Relaxed structures: Immm V3B4(001) on Fm-3m Au(111)

5 cells of V3B4(001) on 6 of Au(111), with [100] along [10-1]; the film is strained by +0.0% and −2.0% in the plane and +0.4% along its normal. The learned potential PET-MAD placed the film on the substrate, for up to three pairs of terminations. DFT then relaxed up to 6 Å on each side of the interface, with the rest of the substrate held and the rest of the film rigid, and the same atoms of each slab alone.

The interface (30 Au, 40 B and 30 V atoms), relaxed in r2SCAN+rVV10:
100
Lattice="2.9074 0 0 0 15.107 0 0 0 38.4" pbc="T T F"
Au 0.002 1.676 7.58
Au 1.455 4.194 7.58
Au 0.002 6.712 7.58
Au 1.455 9.229 7.58
Au 0.002 11.747 7.58
Au 1.455 14.265 7.58
Au 1.454 2.514 10.008
Au 0 5.032 10.008
Au 1.454 7.55 10.008
Au 0 10.067 10.008
Au 1.454 12.585 10.008
Au 0 15.103 10.008
Au 1.454 0.839 12.379
Au 0 3.357 12.379
Au 1.454 5.875 12.379
Au 0 8.393 12.379
Au 1.454 10.911 12.379
Au 0 13.428 12.379
Au 1.455 4.199 14.634
Au 0.002 6.728 14.622
Au 0.002 1.516 14.698
Au 1.455 9.29 14.816
Au 0 11.735 14.777
Au 1.455 14.151 15.109
Au 1.459 2.647 16.924
Au 1.458 7.359 16.963
Au 0.005 4.994 17.07
Au 0.006 9.762 17.427
Au 0.008 12.579 17.436
Au 0.007 0.291 17.465
V 1.462 1.98 19.434
V 1.461 5.037 19.39
V 1.462 8.079 19.441
V 1.461 11.112 19.407
V 1.461 14.049 19.425
B 0.008 0.483 20.104
B 0.008 3.512 20.087
B 0.008 6.554 20.095
B 0.008 9.576 20.102
B 0.008 12.581 20.127
B 1.461 0.485 20.998
B 1.461 3.514 20.985
B 1.461 6.549 20.991
B 1.461 9.579 20.997
B 1.461 12.581 21.023
V 0.008 2.005 21.887
V 0.008 5.03 21.873
V 0.008 8.058 21.89
V 0.008 11.077 21.889
V 0.008 14.091 21.89
B 1.462 0.495 22.744
B 1.462 3.522 22.737
B 1.461 6.54 22.74
B 1.462 9.568 22.744
B 1.462 12.583 22.754
B 0.008 0.498 23.687
B 0.008 3.521 23.681
B 0.008 6.541 23.683
B 0.008 9.565 23.688
B 0.008 12.584 23.692
V 1.462 2.01 24.353
V 1.462 5.031 24.353
V 1.462 8.052 24.353
V 1.462 11.074 24.353
V 1.462 14.095 24.353
V 0.008 0.499 25.999
V 0.008 3.52 25.999
V 0.008 6.542 25.999
V 0.008 9.563 25.999
V 0.008 12.585 25.999
B 1.462 2.01 26.671
B 1.462 5.031 26.671
B 1.462 8.052 26.671
B 1.462 11.074 26.671
B 1.462 14.095 26.671
B 0.007 2.008 27.609
B 0.007 5.03 27.609
B 0.007 8.051 27.609
B 0.007 11.072 27.609
B 0.007 14.094 27.609
V 1.461 0.499 28.439
V 1.461 3.52 28.439
V 1.461 6.541 28.439
V 1.461 9.563 28.439
V 1.461 12.584 28.439
B 0.008 2.008 29.34
B 0.008 5.03 29.34
B 0.008 8.051 29.34
B 0.008 11.073 29.34
B 0.008 14.094 29.34
B 1.463 2.004 30.317
B 1.463 5.025 30.317
B 1.463 8.047 30.317
B 1.463 11.068 30.317
B 1.463 14.09 30.317
V 0.009 0.497 30.835
V 0.009 3.518 30.835
V 0.009 6.54 30.835
V 0.009 9.561 30.835
V 0.009 12.583 30.835

The strained slab of Immm V3B4(001) alone (40 B and 30 V atoms), relaxed in r2SCAN+rVV10:
70
Lattice="2.9074 0 0 0 15.107 0 0 0 25.6" pbc="T T F"
V 1.464 2.01 7.105
V 1.464 5.032 7.105
V 1.464 8.053 7.105
V 1.464 11.074 7.105
V 1.464 14.096 7.105
B 0.01 0.499 7.673
B 0.01 3.521 7.673
B 0.01 6.542 7.673
B 0.01 9.563 7.673
B 0.01 12.585 7.673
B 1.464 0.499 8.615
B 1.464 3.521 8.615
B 1.464 6.542 8.615
B 1.464 9.564 8.615
B 1.464 12.585 8.615
V 0.01 2.01 9.511
V 0.01 5.032 9.511
V 0.01 8.053 9.512
V 0.01 11.074 9.511
V 0.01 14.096 9.511
B 1.464 0.499 10.362
B 1.464 3.521 10.362
B 1.464 6.542 10.362
B 1.464 9.564 10.362
B 1.464 12.585 10.362
B 0.01 0.499 11.303
B 0.01 3.521 11.303
B 0.01 6.542 11.303
B 0.01 9.564 11.303
B 0.01 12.585 11.303
V 1.464 2.01 11.974
V 1.464 5.032 11.974
V 1.464 8.053 11.974
V 1.464 11.074 11.974
V 1.464 14.096 11.974
V 0.01 0.499 13.62
V 0.01 3.521 13.62
V 0.01 6.542 13.62
V 0.01 9.564 13.62
V 0.01 12.585 13.62
B 1.464 2.01 14.291
B 1.464 5.032 14.291
B 1.464 8.053 14.291
B 1.464 11.074 14.291
B 1.464 14.096 14.291
B 0.01 2.009 15.23
B 0.01 5.03 15.23
B 0.01 8.051 15.23
B 0.01 11.073 15.23
B 0.01 14.094 15.23
V 1.464 0.499 16.06
V 1.464 3.52 16.06
V 1.464 6.542 16.06
V 1.464 9.563 16.06
V 1.464 12.585 16.06
B 0.01 2.009 16.961
B 0.01 5.03 16.961
B 0.01 8.051 16.961
B 0.01 11.073 16.961
B 0.01 14.094 16.961
B 1.466 2.004 17.938
B 1.466 5.026 17.938
B 1.466 8.047 17.938
B 1.466 11.069 17.938
B 1.466 14.09 17.938
V 0.011 0.497 18.456
V 0.011 3.519 18.456
V 0.011 6.54 18.456
V 0.011 9.562 18.456
V 0.011 12.583 18.456
